Relaxed point defects in Pr2PtO4 (Cmce)

Each is one defect in a periodic cell, named by the atoms that it adds and removes. Nearby atoms may have rearranged, and its site needn't be the most stable one. Unless it was free, the lattice is the bulk crystal's, which may come from another functional.

One O vacancy (O47Pr24Pt12), relaxed in r2SCAN:
83
Lattice="0 0 -11.3769 -6.4738 8.5375 5.6885 6.4738 8.5375 -5.6885" pbc="T T T"
Pr 4.431 8.534 -14.226
O 3.236 4.318 -12.784
O 3.23 7.165 -12.797
O 3.226 10.005 -12.8
Pr 2.005 2.848 -11.358
Pt 0 5.677 -11.374
Pr 2.006 8.536 -11.371
Pt 0 11.377 -11.376
Pr 2.011 14.227 -11.384
Pt 0 17.072 -11.36
O 0 7.437 -10.291
O 0 13.145 -10.302
O 0 1.703 -10.229
O 3.23 7.059 -9.957
O 3.23 9.905 -9.945
O 3.22 12.766 -9.943
O 0 4.552 -9.654
O 0 10.29 -9.609
O 0 16.038 -9.578
Pr -2.004 5.676 -8.543
Pr 2.004 5.676 -8.543
Pt 0 8.523 -8.531
Pr 4.471 8.525 -8.539
Pr -2.013 11.381 -8.519
Pr 2.013 11.381 -8.519
Pt 0 14.256 -8.543
Pt 0 2.69 -8.412
O 0 6.752 -7.451
O 0 12.485 -7.458
O -3.241 4.319 -7.113
O 3.241 4.319 -7.113
O -3.233 7.158 -7.117
O 3.233 7.158 -7.117
O -3.254 10.007 -7.106
O 3.254 10.007 -7.106
O 0 9.619 -6.777
O 0 15.38 -6.833
O 0 3.877 -6.723
Pt 0 0.118 -5.84
Pr -2.031 2.848 -5.678
Pr 2.031 2.848 -5.678
Pt 0 5.673 -5.68
Pr -2.014 8.538 -5.699
Pr 2.014 8.538 -5.699
Pt 0 11.387 -5.699
Pr -2.001 14.244 -5.686
Pr 2.001 14.244 -5.686
O 0 1.803 -4.649
O 0 7.45 -4.623
O 0 13.148 -4.619
O -3.241 7.075 -4.26
O 3.241 7.075 -4.26
O -3.225 9.912 -4.266
O 3.225 9.912 -4.266
O -3.225 12.757 -4.267
O 3.225 12.757 -4.267
O 0 15.955 -3.979
O 0 4.617 -3.906
O 0 10.303 -3.937
Pt 0 2.842 -2.853
Pt 0 8.532 -2.856
Pt 0 14.234 -2.852
Pr -2.016 5.687 -2.834
Pr 2.016 5.687 -2.834
Pr -4.431 8.534 -2.849
Pr -2.004 11.385 -2.843
Pr 2.004 11.385 -2.843
O 0 1.074 -1.763
O 0 6.783 -1.768
O 0 12.464 -1.749
O -3.236 4.318 -1.408
O -3.23 7.165 -1.42
O -3.226 10.005 -1.423
O 0 3.907 -1.084
O 0 9.613 -1.089
O 0 15.314 -1.092
Pr -2.005 2.848 0.019
Pr -2.006 8.536 0.006
Pr -2.011 14.227 -0.007
O -3.23 7.059 1.42
O -3.23 9.905 1.432
O -3.22 12.766 1.434
Pr -4.471 8.525 2.838
